Relaxed structures from a DFT study of these cases:
- an O vacancy with 2 Al in place of 2 Hf beside it near the interface of monoclinic HfO2(001) on amorphous SiO2
- an O vacancy near the interface of monoclinic HfO2(001) on amorphous SiO2

They can include metastable forms and reference structures, such as a clean host or a free molecule. Learned potentials proposed many of the starting structures, and made any amorphous part.

A periodic cell (Al2Hf48O177Si39, charge -2), relaxed in r2SCAN:
266
Lattice="11.4649 0 0 0.1224 11.5557 0 0 0 26.6217" pbc="T T T"
O 10.521 1.83 0.118
O 0.516 4.086 0.082
O 2.91 8.654 0.102
O 7.962 8.822 0.093
O 3.479 11.336 0.075
O 1.203 6.733 0.235
O 6.23 4.181 0.29
O 2.808 2.316 0.505
O 9.648 5.342 0.492
O 0.618 9.32 0.535
O 7.493 0.267 0.611
Hf 5.716 11.425 0.696
O 5.488 7.036 0.769
Hf 3.58 6.803 1.004
Hf 10.025 9.03 0.996
Hf 0.81 2.252 1.243
Hf 7.814 4.514 1.264
Hf 9.156 0.797 1.419
Hf 4.79 3.219 1.378
Hf 0.166 5.6 1.611
Hf 2.45 10.123 1.564
O 3.666 4.912 1.743
Hf 6.865 8.004 1.693
O 1.227 0.33 1.762
O 8.371 2.71 1.811
O 5.915 9.757 1.883
O 10.675 7.375 2.009
O 5.523 1.468 2.329
O 10.18 10.709 2.404
O 7.793 6.196 2.469
O 0.97 3.797 2.551
O 3.341 8.386 2.573
O 8.661 8.696 2.731
O 3.919 11.004 2.745
O 10.864 1.775 2.752
O 6.347 4.046 2.817
O 1.737 6.299 2.822
O 3.631 2.903 3.226
O 10.366 5.142 3.231
O 8.187 0.588 3.279
O 1.313 9.778 3.296
O 5.941 7.627 3.499
Hf 0.278 0.048 3.68
Hf 7.224 2.345 3.701
Hf 2.694 4.656 3.717
Hf 9.556 7.014 3.748
Hf 4.896 9.399 3.753
Hf 4.037 1.094 4.021
Hf 8.737 10.34 4.122
Hf 10.942 3.39 4.184
Hf 6.384 5.734 4.194
Hf 1.827 7.964 4.163
O 1.999 0.866 4.364
O 8.935 3.065 4.519
O 4.385 5.464 4.454
O 6.721 10.066 4.454
O 11.286 7.583 4.592
O 5.934 1.378 5.003
O 1.392 3.689 5.086
O 8.296 5.987 5.109
O 10.622 10.602 5.052
O 3.709 8.317 5.152
O 11.225 1.521 5.347
O 4.435 10.789 5.317
O 6.692 3.853 5.365
O 2.138 6.141 5.426
O 9.03 8.456 5.399
O 3.668 2.073 5.892
O 8.353 11.374 5.909
O 10.591 4.452 5.964
O 6.033 6.667 6.048
O 1.429 8.982 5.951
Hf 1.667 1.795 6.301
Hf 6.35 11.019 6.295
Hf 8.569 4.11 6.363
Hf 3.993 6.448 6.403
Hf 10.919 8.685 6.406
Hf 9.979 0.456 6.749
Hf 5.39 2.829 6.695
Hf 0.86 5.14 6.831
Hf 7.77 7.427 6.826
Hf 3.164 9.728 6.754
O 2.124 11.466 6.951
O 4.424 4.61 7.071
O 6.817 9.22 7.124
O 9.093 2.302 7.166
O 11.432 6.953 7.311
O 6.301 1.115 7.614
O 10.978 10.337 7.649
O 1.718 3.414 7.666
O 8.674 5.728 7.729
O 4.081 8.054 7.747
O 4.852 10.601 7.868
O 0.153 1.343 7.968
O 7.13 3.678 7.955
O 2.55 6.016 8.081
O 9.438 8.264 8.121
O 8.858 0.104 8.52
O 4.416 2.558 8.479
O 11.283 4.814 8.648
O 2.138 9.411 8.583
O 6.771 7.133 8.662
Hf 7.989 1.925 8.934
Hf 1.177 11.215 8.917
Hf 3.449 4.313 8.989
Hf 5.696 8.9 8.972
Hf 4.788 0.691 9.209
Hf 10.389 6.631 9.169
O 2.772 0.568 9.406
Hf 0.235 2.943 9.374
Hf 7.263 5.289 9.37
Hf 9.415 9.914 9.501
Hf 2.648 7.683 9.592
O 5.27 4.922 9.752
O 7.386 9.609 9.819
O 9.715 2.363 9.951
O 0.668 7.249 10.102
O 6.627 0.952 10.238
O 2.098 3.272 10.2
O 11.291 10.375 10.212
O 9.132 5.4 10.287
O 4.601 7.683 10.272
O 7.434 3.398 10.512
O 5.006 10.361 10.47
O 0.682 1.187 10.642
O 2.985 5.628 10.686
O 4.336 1.778 10.931
O 9.815 8.025 10.86
Al 2.538 1.399 11.186
O 11.259 3.913 11.195
O 8.96 11.035 11.217
O 2.38 9.014 11.262
O 6.967 6.252 11.43
Hf 4.962 6.065 11.517
Hf 9.232 3.717 11.603
Hf 6.955 10.567 11.638
Al 3.532 10.458 11.685
Hf 10.678 0.28 11.78
Hf 6.055 2.382 11.755
Hf 1.571 4.544 11.964
Hf 0.42 8.319 11.957
O 4.94 4.065 12.441
Hf 8.511 7.247 12.451
O 7.512 8.929 12.502
O 2.501 2.766 12.602
O 1.67 6.767 12.612
O 11.056 10.005 12.68
O 7.103 0.776 12.844
O 9.529 1.827 12.79
O 5.089 10.75 12.93
O 9.337 5.14 13.027
O 7.537 3.224 13.064
O 4.298 7.073 13.121
O 10.644 7.181 13.319
O 0.264 0.539 13.434
O 4.818 1.871 13.444
Si 3.79 3.353 13.476
Si 8.117 1.818 13.621
O 0.386 4.704 13.556
O 2.982 4.925 13.578
Si 2.888 6.551 13.673
Si 10.623 5.623 13.93
O 1.365 9.284 14.018
Si 4.741 0.341 14.067
Si 0.296 10.674 14.209
O 8.146 7.013 14.422
O 3.284 0.152 14.696
O 10.383 10.232 15.023
O 3.688 3.196 15.087
O 2.457 7.131 15.125
O 7.964 1.674 15.239
O 5.773 0.284 15.325
Si 1.806 8.578 15.444
O 10.485 5.376 15.542
O 1.071 11.222 15.657
Si 8.144 7.27 15.989
Si 2.627 11.121 15.972
O 2.925 9.52 16.145
Si 6.646 1.345 16.177
O 0.44 8.47 16.303
Si 10.509 9.335 16.343
O 6.657 7.675 16.442
O 9.2 8.414 16.442
O 5.802 2.696 16.546
Si 4.361 3.473 16.491
O 4.489 5.077 16.711
O 8.538 6.021 16.994
Si 10.057 5.482 17.096
O 3.023 0.312 17.306
O 7.051 0.655 17.591
O 3.297 2.947 17.593
O 4.37 7.641 17.573
Si 5.883 8.227 17.722
O 10.529 10.253 17.668
Si 3.923 6.1 17.835
O 11.119 6.492 17.812
O 6.143 9.813 17.783
O 2.319 6.022 17.976
O 10.096 4.199 18.139
Si 2.836 1.572 18.285
Si 6.934 10.96 18.607
O 1.293 1.614 18.755
Si 0.943 6.307 18.769
O 4.671 5.642 19.21
O 6.414 7.647 19.156
O 8.39 10.539 19.206
Si 10.016 10.495 19.157
O 3.825 1.425 19.54
O 10.565 0.312 19.68
Si 10.664 4.196 19.687
O 0.582 5.045 19.724
O 1.15 7.632 19.652
O 5.947 11.271 19.855
Si 0.282 1.36 19.992
Si 5.893 6.367 19.982
O 10.604 9.318 20.119
O 7.138 5.374 20.217
O 10.974 2.738 20.277
O 1.733 10.02 20.48
Si 4.748 0.656 20.595
Si 0.618 8.827 20.567
O 9.615 4.85 20.738
O 1.179 0.89 21.279
O 5.676 1.724 21.371
Si 8.167 4.989 21.404
O 5.305 6.785 21.442
O 3.795 11.405 21.541
Si 2.189 11.116 21.603
O 7.633 3.561 22.026
O 5.103 4.176 21.998
O 0.54 8.364 22.121
Si 6.137 2.961 22.28
O 8.193 6.184 22.531
Si 4.96 5.689 22.575
O 1.757 10.495 23.054
O 3.495 5.841 23.171
Si 0.756 9.253 23.452
O 6.024 2.396 23.804
O 5.989 5.847 23.815
Si 7.395 6.613 23.9
O 10.798 9.787 23.972
O 7.123 8.174 24.213
O 10.155 0.684 24.333
O 11.199 2.994 24.441
O 1.76 4.565 24.431
O 8.305 10.4 24.494
O 3.531 1.448 24.581
Si 3.238 5.154 24.624
O 1.348 8.339 24.634
O 10.795 5.543 24.752
Si 9.831 10.751 24.814
Si 4.832 2.415 24.878
O 4.226 3.901 24.942
Si 0.344 4.347 25.093
Si 11.103 1.606 25.218
O 8.224 6.036 25.166
Si 7.289 9.402 25.287
O 1.147 1.076 25.652
Si 9.724 6.248 25.74
O 5.969 10.203 25.714
O 3.462 6.207 25.763
Si 2.775 1.106 25.979
O 10.174 7.753 25.997
Si 1.408 8.213 26.235
O 5.266 1.839 26.343
O 10.001 10.762 26.427

A periodic cell (Al2Hf48O177Si39, charge -2), relaxed in r2SCAN:
266
Lattice="11.4649 0 0 0.1224 11.5557 0 0 0 26.6217" pbc="T T T"
O 10.531 1.834 0.144
O 0.523 4.091 0.097
O 2.916 8.649 0.125
O 7.962 8.81 0.107
O 3.486 11.337 0.089
O 1.196 6.737 0.225
O 6.255 4.172 0.311
O 2.818 2.319 0.513
O 9.646 5.35 0.496
O 0.625 9.328 0.546
O 7.501 0.261 0.655
Hf 5.723 11.422 0.725
O 5.486 7.016 0.819
Hf 3.572 6.795 1.032
Hf 10.031 9.032 1.008
Hf 0.825 2.26 1.262
Hf 7.831 4.511 1.294
Hf 4.809 3.21 1.394
Hf 9.168 0.8 1.452
Hf 0.175 5.608 1.619
Hf 2.466 10.127 1.581
O 3.678 4.896 1.749
Hf 6.873 7.993 1.719
O 1.247 0.341 1.784
O 8.394 2.714 1.848
O 5.922 9.744 1.897
O 10.676 7.374 2.017
O 5.538 1.467 2.353
O 10.192 10.709 2.422
O 7.815 6.187 2.51
O 0.978 3.809 2.559
O 3.363 8.393 2.597
O 8.671 8.697 2.74
O 10.883 1.779 2.779
O 6.36 4.043 2.842
O 1.772 6.313 2.795
O 3.94 11.006 2.764
O 3.632 2.894 3.233
O 8.221 0.602 3.325
O 10.39 5.151 3.26
O 1.323 9.78 3.294
O 5.976 7.631 3.542
Hf 0.298 0.051 3.698
Hf 7.247 2.357 3.745
Hf 2.705 4.655 3.714
Hf 9.566 7.017 3.765
Hf 4.921 9.401 3.776
Hf 4.057 1.098 4.048
Hf 8.748 10.335 4.136
Hf 10.94 3.391 4.211
Hf 6.411 5.716 4.23
Hf 1.853 7.973 4.166
O 2.021 0.841 4.401
O 4.402 5.468 4.453
O 6.733 10.095 4.456
O 8.946 3.084 4.56
O 11.311 7.602 4.579
O 5.959 1.368 5.042
O 1.397 3.699 5.08
O 10.643 10.599 5.069
O 8.326 5.978 5.167
O 3.736 8.315 5.179
O 4.456 10.792 5.348
O 11.25 1.52 5.373
O 6.705 3.84 5.395
O 2.149 6.147 5.399
O 9.042 8.447 5.393
O 3.683 2.098 5.891
O 1.456 9.032 5.936
O 10.603 4.415 6.028
O 8.376 11.316 5.954
O 6.048 6.636 6.081
Hf 1.69 1.829 6.314
Hf 6.375 11.02 6.326
Hf 4.011 6.445 6.384
Hf 10.936 8.703 6.387
Hf 8.589 4.103 6.463
Hf 5.43 2.794 6.743
Hf 10.001 0.443 6.764
Hf 0.866 5.163 6.826
Hf 7.801 7.396 6.845
Hf 3.189 9.742 6.772
O 9.053 2.239 7.13
O 4.423 4.588 7.068
O 6.803 9.172 7.093
O 2.226 11.537 7.052
O 11.424 6.968 7.268
O 1.725 3.444 7.647
O 6.31 1.094 7.662
O 11.02 10.326 7.683
O 8.738 5.751 7.815
O 4.103 8.042 7.782
O 4.88 10.578 7.922
O 0.156 1.356 8.014
O 7.029 3.685 7.96
O 2.558 6.049 8.01
O 9.448 8.292 8.078
O 4.362 2.492 8.531
O 2.13 9.422 8.542
O 8.957 0.151 8.55
O 11.36 4.905 8.701
O 6.799 7.083 8.706
Hf 3.438 4.331 8.904
Hf 8.133 2.022 8.989
Hf 5.781 8.848 8.95
Hf 1.227 11.237 8.952
Hf 10.369 6.67 9.148
Hf 4.844 0.632 9.27
Hf 0.031 2.973 9.404
Hf 7.319 5.199 9.439
Hf 2.621 7.691 9.51
Hf 9.507 9.937 9.451
O 2.835 0.407 9.665
O 7.487 9.627 9.71
O 5.217 4.956 9.794
O 0.658 7.37 9.977
O 2.079 3.328 10.149
O 6.666 0.909 10.255
O 11.396 10.358 10.268
O 9.799 1.936 10.363
O 4.572 7.784 10.406
O 5.171 10.207 10.521
O 7.373 3.388 10.594
O 2.919 5.691 10.555
O 9.079 5.661 10.552
O 0.784 1.235 10.656
O 9.863 8.122 10.808
Al 2.53 1.748 10.922
O 4.333 1.671 11.033
O 11.272 3.961 11.231
O 2.406 9.077 11.192
O 9.029 10.974 11.202
Hf 9.248 3.678 11.591
Hf 4.843 5.914 11.576
O 6.814 6.138 11.563
Hf 7.111 10.492 11.582
Al 4.129 9.221 11.735
Hf 10.692 0.385 11.761
Hf 6.162 2.222 11.781
Hf 0.316 8.481 11.825
Hf 1.606 4.674 11.926
Hf 8.524 7.089 12.342
O 5.005 3.873 12.419
O 7.507 8.785 12.37
O 2.524 2.841 12.55
O 1.576 6.934 12.451
O 10.986 10.085 12.72
O 7.156 0.643 12.899
O 4.127 7.75 12.881
O 5.028 10.498 12.94
O 9.603 1.728 13.008
O 7.555 3.097 13.092
O 9.452 4.985 13.116
O 3.356 5.398 13.151
O 10.6 7.167 13.22
O 0.501 0.54 13.308
Si 3.913 3.083 13.374
O 4.809 1.659 13.496
Si 2.844 6.908 13.458
O 0.597 4.859 13.6
Si 8.149 1.715 13.701
Si 10.707 5.645 13.919
O 1.371 9.38 14.006
Si 4.736 0.085 14.072
Si 0.317 10.762 14.182
O 8.078 6.905 14.318
O 3.274 0.021 14.702
O 3.631 3.435 14.9
O 2.42 7.208 14.99
O 10.376 10.411 15.02
O 5.783 0.076 15.315
O 7.894 1.598 15.305
Si 1.718 8.607 15.413
O 10.585 5.451 15.54
O 1.053 11.312 15.668
Si 8.097 7.26 15.863
Si 2.587 11.091 16.01
Si 6.546 1.233 16.162
O 0.312 8.468 16.188
O 9.096 8.484 16.217
O 2.8 9.488 16.236
Si 10.416 9.388 16.25
O 5.615 2.56 16.4
Si 4.256 3.464 16.375
O 6.613 7.647 16.366
O 4.461 5.027 16.734
O 8.556 6.075 16.917
Si 10.073 5.55 17.066
O 3.047 0.267 17.325
O 3.133 2.899 17.393
O 4.357 7.6 17.542
O 6.928 0.638 17.619
Si 5.874 8.174 17.679
O 10.421 10.182 17.652
Si 3.891 6.073 17.835
O 11.09 6.564 17.841
O 6.121 9.759 17.784
O 2.282 6.032 17.957
O 10.084 4.254 18.093
Si 2.803 1.568 18.236
Si 6.862 10.927 18.623
O 1.272 1.567 18.736
Si 0.921 6.333 18.777
O 6.413 7.576 19.102
Si 9.953 10.471 19.145
O 4.619 5.625 19.223
O 8.326 10.534 19.226
O 3.844 1.543 19.464
O 10.514 0.3 19.62
Si 10.633 4.216 19.645
O 0.558 5.055 19.71
O 1.149 7.645 19.675
O 5.849 11.249 19.845
Si 0.222 1.351 19.949
Si 5.866 6.334 19.971
O 10.568 9.315 20.119
O 10.921 2.738 20.191
O 7.102 5.332 20.209
Si 4.7 0.717 20.549
O 1.686 10.051 20.47
Si 0.589 8.843 20.574
O 9.589 4.853 20.709
O 1.081 0.91 21.269
O 5.667 1.744 21.333
Si 8.148 4.982 21.394
O 5.298 6.78 21.431
O 3.715 11.505 21.484
Si 2.126 11.16 21.587
O 7.627 3.558 22.033
O 5.096 4.18 22.01
O 0.524 8.391 22.13
Si 6.127 2.959 22.276
O 8.18 6.192 22.504
Si 4.96 5.696 22.581
O 1.737 10.529 23.044
O 3.5 5.85 23.191
Si 0.752 9.279 23.461
O 6.013 2.369 23.789
O 5.996 5.861 23.812
Si 7.404 6.623 23.889
O 10.794 9.802 23.988
O 7.131 8.182 24.215
O 10.15 0.696 24.358
O 11.205 2.998 24.461
O 1.779 4.553 24.45
O 8.303 10.408 24.517
O 3.532 1.448 24.594
Si 3.254 5.151 24.643
O 1.364 8.375 24.64
O 10.816 5.551 24.763
Si 9.827 10.762 24.837
Si 4.839 2.406 24.886
O 4.25 3.9 24.945
Si 0.357 4.35 25.108
O 8.246 6.04 25.14
Si 11.107 1.611 25.242
Si 7.291 9.4 25.305
O 1.15 1.074 25.667
Si 9.735 6.255 25.741
O 5.974 10.203 25.737
O 3.474 6.199 25.787
Si 2.779 1.106 25.994
O 10.18 7.761 26.003
Si 1.414 8.223 26.242
O 5.28 1.834 26.351
O 10.002 10.768 26.447

A periodic cell (Al2Hf48O177Si39, charge -1, net moment 1 μB), relaxed in r2SCAN:
266
Lattice="11.4649 0 0 0.1224 11.5557 0 0 0 26.6217" pbc="T T T"
O 10.523 1.831 0.123
O 0.52 4.085 0.08
O 2.917 8.652 0.1
O 7.968 8.823 0.097
O 3.479 11.336 0.079
O 1.211 6.734 0.241
O 6.228 4.173 0.295
O 2.813 2.317 0.5
O 9.651 5.339 0.498
O 0.624 9.32 0.53
O 7.495 0.271 0.611
Hf 5.722 11.419 0.681
O 5.501 7.035 0.761
Hf 3.593 6.802 0.99
Hf 10.032 9.028 0.991
Hf 0.816 2.253 1.237
Hf 7.815 4.513 1.262
Hf 9.16 0.795 1.415
Hf 4.783 3.211 1.366
Hf 0.168 5.599 1.604
Hf 2.453 10.119 1.557
Hf 6.87 8.005 1.689
O 1.237 0.334 1.774
O 8.374 2.71 1.822
O 3.674 4.916 1.752
O 5.916 9.757 1.889
O 10.682 7.376 2.019
O 5.524 1.471 2.336
O 10.181 10.71 2.41
O 0.966 3.799 2.547
O 7.796 6.194 2.473
O 3.342 8.384 2.575
O 8.665 8.694 2.737
O 10.871 1.772 2.76
O 6.348 4.046 2.824
O 1.733 6.296 2.833
O 3.915 10.997 2.758
O 3.603 2.885 3.205
O 10.364 5.139 3.235
O 8.184 0.583 3.28
O 1.301 9.767 3.281
O 5.936 7.619 3.498
Hf 0.281 0.039 3.675
Hf 7.221 2.339 3.695
Hf 2.696 4.651 3.705
Hf 9.563 7.011 3.744
Hf 4.899 9.395 3.751
Hf 4.039 1.092 4.012
Hf 8.74 10.34 4.115
Hf 10.939 3.389 4.175
Hf 6.386 5.729 4.185
Hf 1.832 7.967 4.152
O 2.003 0.826 4.401
O 8.934 3.053 4.532
O 4.386 5.447 4.469
O 6.725 10.06 4.463
O 11.294 7.577 4.606
O 5.93 1.369 5.011
O 1.384 3.692 5.08
O 8.294 5.979 5.113
O 10.62 10.601 5.058
O 3.708 8.31 5.154
O 4.442 10.782 5.332
O 11.232 1.519 5.364
O 6.686 3.84 5.374
O 2.14 6.144 5.436
O 9.036 8.449 5.405
O 3.666 2.114 5.859
O 1.431 9.036 5.934
O 8.356 11.38 5.913
O 10.586 4.457 5.965
O 6.036 6.665 6.048
Hf 1.674 1.803 6.294
Hf 6.357 11.012 6.293
Hf 8.566 4.104 6.359
Hf 4.002 6.443 6.39
Hf 10.928 8.688 6.398
Hf 9.981 0.455 6.745
Hf 5.386 2.81 6.689
Hf 0.851 5.146 6.809
Hf 7.779 7.414 6.812
Hf 3.172 9.727 6.754
O 4.442 4.603 7.095
O 6.822 9.207 7.123
O 2.231 11.527 7.063
O 9.116 2.31 7.191
O 11.445 6.963 7.321
O 6.302 1.118 7.625
O 1.704 3.429 7.657
O 8.678 5.72 7.735
O 4.084 8.06 7.739
O 10.981 10.34 7.658
O 4.867 10.595 7.893
O 0.173 1.331 7.992
O 7.126 3.666 7.965
O 2.561 6.023 8.081
O 9.44 8.262 8.123
O 8.856 0.104 8.52
O 4.321 2.485 8.459
O 2.108 9.381 8.564
O 11.284 4.822 8.655
O 6.771 7.114 8.66
Hf 7.992 1.921 8.931
Hf 1.185 11.198 8.935
Hf 3.457 4.315 8.965
Hf 5.719 8.876 8.958
Hf 4.804 0.671 9.226
Hf 10.389 6.639 9.17
Hf 0.199 2.953 9.355
Hf 7.269 5.278 9.37
Hf 9.427 9.912 9.483
Hf 2.643 7.666 9.557
O 2.812 0.321 9.709
O 5.27 4.889 9.757
O 7.407 9.601 9.812
O 9.722 2.345 9.972
O 0.673 7.263 10.108
O 6.608 0.953 10.239
O 2.107 3.233 10.174
O 11.3 10.374 10.223
O 9.134 5.394 10.295
O 4.584 7.674 10.259
O 7.443 3.387 10.521
O 5.061 10.321 10.482
O 0.706 1.199 10.654
O 2.975 5.61 10.667
O 9.819 8.029 10.862
O 4.326 1.765 10.955
Al 2.512 1.618 11.094
O 11.268 3.908 11.2
O 8.963 11.044 11.204
O 2.393 9.083 11.253
O 6.958 6.251 11.427
Hf 4.957 6.06 11.511
Hf 9.235 3.716 11.616
Al 3.641 10.347 11.636
Hf 6.994 10.562 11.63
Hf 10.678 0.295 11.777
Hf 6.062 2.388 11.77
Hf 1.556 4.591 11.967
Hf 0.399 8.344 11.96
O 4.948 4.069 12.443
Hf 8.505 7.243 12.457
O 7.507 8.93 12.513
O 2.497 2.798 12.591
O 1.681 6.8 12.585
O 11.018 10.02 12.682
O 7.096 0.774 12.842
O 9.534 1.813 12.816
O 5.023 10.781 12.9
O 9.346 5.141 13.031
O 7.543 3.215 13.07
O 4.301 7.107 13.096
O 10.64 7.197 13.313
O 0.331 0.526 13.39
O 4.809 1.887 13.451
Si 3.789 3.376 13.48
Si 8.114 1.806 13.636
O 0.398 4.749 13.558
O 2.994 4.957 13.552
Si 2.894 6.584 13.659
Si 10.619 5.645 13.945
O 1.35 9.296 14
Si 4.711 0.357 14.07
Si 0.29 10.686 14.208
O 8.144 7.006 14.417
O 3.244 0.177 14.67
O 10.37 10.266 15.018
O 3.655 3.219 15.083
O 2.451 7.152 15.106
O 7.943 1.657 15.245
O 5.752 0.269 15.31
Si 1.794 8.595 15.433
O 10.484 5.389 15.546
O 1.053 11.237 15.652
Si 8.136 7.278 15.988
Si 2.611 11.14 15.966
O 2.916 9.54 16.121
Si 6.619 1.331 16.18
O 0.424 8.487 16.282
Si 10.495 9.357 16.337
O 6.646 7.678 16.428
O 9.188 8.433 16.415
O 5.769 2.683 16.522
Si 4.338 3.479 16.492
O 4.481 5.08 16.707
O 8.539 6.037 16.994
Si 10.057 5.497 17.107
O 3.025 0.329 17.288
O 7.021 0.65 17.592
O 3.276 2.954 17.593
O 4.363 7.643 17.566
Si 5.877 8.224 17.717
O 10.518 10.264 17.665
Si 3.918 6.102 17.837
O 11.12 6.509 17.811
O 6.136 9.809 17.778
O 2.314 6.026 17.969
O 10.094 4.211 18.139
Si 2.83 1.574 18.288
Si 6.922 10.952 18.613
O 1.289 1.597 18.758
Si 0.944 6.315 18.772
O 6.414 7.64 19.145
O 4.67 5.642 19.207
O 8.382 10.539 19.201
Si 10.008 10.498 19.159
O 3.83 1.422 19.53
O 10.555 0.313 19.686
Si 10.664 4.201 19.689
O 0.582 5.051 19.722
O 1.156 7.639 19.653
O 5.936 11.257 19.861
Si 0.275 1.358 19.998
Si 5.894 6.363 19.98
O 10.6 9.315 20.11
O 7.14 5.372 20.216
O 10.974 2.741 20.271
O 1.726 10.028 20.483
Si 4.744 0.654 20.597
Si 0.615 8.831 20.567
O 9.617 4.854 20.739
O 1.17 0.895 21.287
O 5.678 1.722 21.364
Si 8.168 4.985 21.404
O 5.309 6.783 21.44
O 3.787 11.414 21.544
Si 2.183 11.121 21.608
O 7.637 3.556 22.023
O 5.108 4.173 21.997
O 0.532 8.368 22.121
Si 6.141 2.956 22.275
O 8.194 6.177 22.535
Si 4.964 5.686 22.572
O 1.754 10.496 23.059
O 3.497 5.835 23.168
Si 0.757 9.251 23.453
O 6.027 2.388 23.799
O 5.987 5.846 23.818
Si 7.395 6.604 23.901
O 10.802 9.78 23.988
O 7.131 8.167 24.216
O 10.157 0.681 24.337
O 11.196 2.994 24.442
O 1.764 4.557 24.43
O 8.307 10.4 24.5
O 3.533 1.44 24.578
Si 3.242 5.144 24.617
O 1.353 8.331 24.631
O 10.799 5.543 24.755
Si 9.833 10.749 24.818
Si 4.835 2.407 24.87
O 4.228 3.892 24.946
Si 0.346 4.345 25.089
Si 11.103 1.606 25.219
O 8.222 6.029 25.173
Si 7.295 9.395 25.285
O 1.147 1.079 25.662
Si 9.724 6.242 25.74
O 5.972 10.193 25.716
O 3.465 6.195 25.761
Si 2.778 1.104 25.975
O 10.176 7.746 26.007
Si 1.414 8.21 26.23
O 5.267 1.829 26.339
O 10 10.764 26.435
